Relaxed crystal structures

NaVO3 (R-3), relaxed in PBEsol:
{"group": "R-3", "cell": {"a": 5.037, "c": 15.482}, "sites": [["Na", "6c", 0, 0, 0.357], ["V", "6c", 0, 0, 0.1453], ["O", "18f", 0.3304, 0.0593, 0.2363]]}

KNaV2O6 (R-3), relaxed in r2SCAN:
{"group": "R-3", "cell": {"a": 5.102, "c": 33.103}, "sites": [["Na", "6c", 0, 0, 0.6777], ["K", "6c", 0, 0, 0.1804], ["V", "6c", 0, 0, 0.0673], ["V", "6c", 0, 0, 0.4204], ["O", "18f", 0.6681, 0.9198, 0.1104], ["O", "18f", 0.6674, 0.7295, 0.0446]]}

NaVMoO6 (P3), relaxed in r2SCAN:
{"group": "P3", "cell": {"a": 5.043, "c": 5.078}, "sites": [["Na", "1a", 0, 0, 0], ["V", "1b", "1/3", "2/3", 0.419], ["Mo", "1c", "2/3", "1/3", 0.555], ["O", "3d", 0.3815, 0.9977, 0.2796], ["O", "3d", 0.6259, 0.9934, 0.6989]]}

NaCrVO6 (P3), relaxed in r2SCAN:
{"group": "P3", "cell": {"a": 4.894, "c": 5.095}, "sites": [["Na", "1a", 0, 0, 0], ["V", "1b", "1/3", "2/3", 0.4151], ["Cr", "1c", "2/3", "1/3", 0.5553], ["O", "3d", 0.3805, 1.0072, 0.2823], ["O", "3d", 0.6312, 1.0096, 0.6907]]}

NaVMoO6 (P3), no spin, relaxed in r2SCAN:
{"group": "P3", "cell": {"a": 8.761, "c": 5.192}, "sites": [["Na", "1a", 0, 0, -0.0299], ["Na", "1b", "1/3", "2/3", 0], ["Na", "1c", "2/3", "1/3", 0.0437], ["Mo", "3d", 0.0058, 0.3187, 0.4461], ["V", "3d", 0.3572, 0.3381, 0.5937], ["O", "3d", 0.0751, 0.5383, 0.3315], ["O", "3d", 0.1112, 0.2407, 0.2542], ["O", "3d", 0.2076, 0.4031, 0.6997], ["O", "3d", 0.2503, 0.1186, 0.7133], ["O", "3d", 0.4255, 0.223, 0.3308], ["O", "3d", 0.5359, 0.451, 0.7644]]}

NaVMoO6 (P-1), relaxed in r2SCAN:
{"group": "P-1", "cell": {"a": 5.076, "b": 7.233, "c": 7.27, "alpha": 90.12, "beta": 110.01, "gamma": 69.01}, "sites": [["Na", "2i", 0.0201, 0.2384, -0.0207], ["V", "2i", 0.3777, 0.1555, 0.6382], ["Mo", "2i", 0.3624, 0.6605, 0.6434], ["O", "2i", 0.0424, 0.2348, 0.6639], ["O", "2i", 0.061, 0.7425, 0.7206], ["O", "2i", 0.6311, 0.0945, 0.8589], ["O", "2i", 0.6688, 0.5811, 0.8612], ["O", "2i", 0.6069, 0.0993, 0.4417], ["O", "2i", 0.6219, 0.593, 0.4391]]}

NaVMoO6 (P21/m), relaxed in r2SCAN:
{"group": "P2_1/m", "cell": {"a": 9.401, "b": 3.644, "c": 7.302, "beta": 110.92}, "sites": [["Na", "2e", 0.7934, 0.75, 0.9678], ["V", "2e", 0.9408, 0.75, 0.6289], ["Mo", "2e", 0.566, 0.75, 0.3426], ["O", "2e", 0.76, 0.75, 0.6241], ["O", "2e", 0.6935, 0.75, 0.2261], ["O", "2e", 0.0482, 0.75, 0.8589], ["O", "2e", 0.3925, 0.75, 0.1542], ["O", "2e", 0.0522, 0.75, 0.4444], ["O", "2e", 0.4418, 0.75, 0.5747]]}

Na2NbVO6 (R3), relaxed in PBEsol:
{"group": "R3", "cell": {"a": 5.186, "c": 15.526}, "sites": [["Na", "3a", 0, 0, 0.357], ["Na", "3a", 0, 0, 0.6418], ["V", "3a", 0, 0, 0.1472], ["Nb", "3a", 0, 0, 0.854], ["O", "9b", 0.3126, 0.0424, 0.2377], ["O", "9b", 0.6604, 0.9302, 0.7627]]}
